Relaxed structures from a DFT study of the gas-phase ligand exchange SiCl(CH3)3 + AlCl3 → SiCl2(CH3)2 + Al(CH3)Cl2

They can include metastable forms and fragments. Learned potentials proposed many of the starting structures.

A free molecule (2 C, 2 Cl, 6 H and 1 Si atoms, singlet), relaxed in ωB97X-D3(BJ):
11
pbc="F F F"
C -0.159 1.525 -0.456
H 0.482 1.526 -1.352
H 0.377 2.028 0.364
H -1.071 2.098 -0.679
Si -0.584 -0.208 0.025
C 0.876 -1.27 0.425
H 1.439 -0.84 1.269
H 1.545 -1.343 -0.446
H 0.551 -2.283 0.702
Cl -1.63 -1.082 -1.515
Cl -1.825 -0.152 1.663

The reactants' complex (1 Al, 3 C, 4 Cl, 9 H and 1 Si atoms, singlet), relaxed in ωB97X-D3(BJ):
18
pbc="F F F"
C 0.79 1.805 -1.441
H 1.636 2.411 -1.075
H -0.026 2.49 -1.716
H 1.119 1.271 -2.345
Si 0.264 0.62 -0.116
C 1.528 -0.673 0.249
H 2.426 -0.171 0.647
H 1.174 -1.393 1.001
H 1.812 -1.227 -0.657
C -0.456 1.453 1.368
H 0.338 2.011 1.893
H -0.882 0.717 2.064
H -1.244 2.166 1.079
Cl -1.418 -0.369 -1.071
Al -1.726 -2.499 -0.102
Cl -0.176 -3.617 -0.971
Cl -1.487 -2.095 1.953
Cl -3.673 -2.899 -0.759
